Computed properties of Ta3C2As (P63/mmc)

This crystal was modelled from Ti3C2As (P63/mmc; itself a constructed crystal) by replacing Ti by Ta.

The DFT code relaxed the cell in r2SCAN, with the DFT code's soft PAW datasets, plane waves to 500 eV, Gaussian smearing of 0.1 eV. A copy was also relaxed with the hybrid HSE06, PBEsol and the machine-learned potential PET-OMat-S.

Computing times, on virtual CPUs of a shared AMD EPYC server
Method | k-points | One run
r2SCAN | 13×13×2 | 68 s on 1 CPU
PBEsol | 13×13×2 | 37 s on 1 CPU
r2SCAN+D3(BJ) | 13×13×2 | 42 s on 1 CPU
HSE06 | 12×12×2 | 61 s on 8 CPUs
PET-OMat-S | n/a | under 1 s on 1 CPU
One run is the wall time to compute the 12-atom cell from scratch, at fixed geometry with those k-points, plus any analysis of its bands, orbitals and charges, which differs between methods.

The formation energy's elemental references include diamond-cubic C. HSE06 tends to make a metal's bands too wide and its moments too large, so a GGA is often nearer to measurement. The density of states is a broadened average over interpolated bands, and can be 20% or more from the value at the Fermi level itself.

data_Ta3C2As
_symmetry_space_group_name_H-M 'P63/mmc'
_symmetry_Int_Tables_number 194
_cell_length_a 3.22
_cell_length_b 3.22
_cell_length_c 17.429
_cell_angle_alpha 90
_cell_angle_beta 90
_cell_angle_gamma 120
loop_
_atom_site_label
_atom_site_fract_x
_atom_site_fract_y
_atom_site_fract_z
C1 0.6667 0.3333 0.0734
Ta1 0 0 0
Ta2 0.3333 0.6667 0.1413
As1 0 0 0.25

At 0 K, PET-OMat-S finds no imaginary vibration in a supercell of 48 atoms.

Property | r2SCAN | HSE06 | PBEsol | PET-OMat-S
Formation energy (eV/atom) | −0.643 | −0.673 | −0.622 | −0.573
Volume per atom (Å³) | 13.04 | 12.91 | 12.83 | 13.27
Bulk modulus (GPa) | n/a | n/a | 260 | 237
Density of states within 0.4 eV of E_F (states/eV per atom) | 0.42 | 0.34 | 0.43 | n/a
Shear modulus (GPa) | n/a | n/a | 147 | 131
Debye temperature from elasticity (K) | n/a | n/a | 460 | 438
Highest phonon at Γ (cm⁻¹) | n/a | n/a | 619 | 611

It has no band gap in r2SCAN, and the states at the Fermi level are mainly Ta d. It has none in HSE06 either.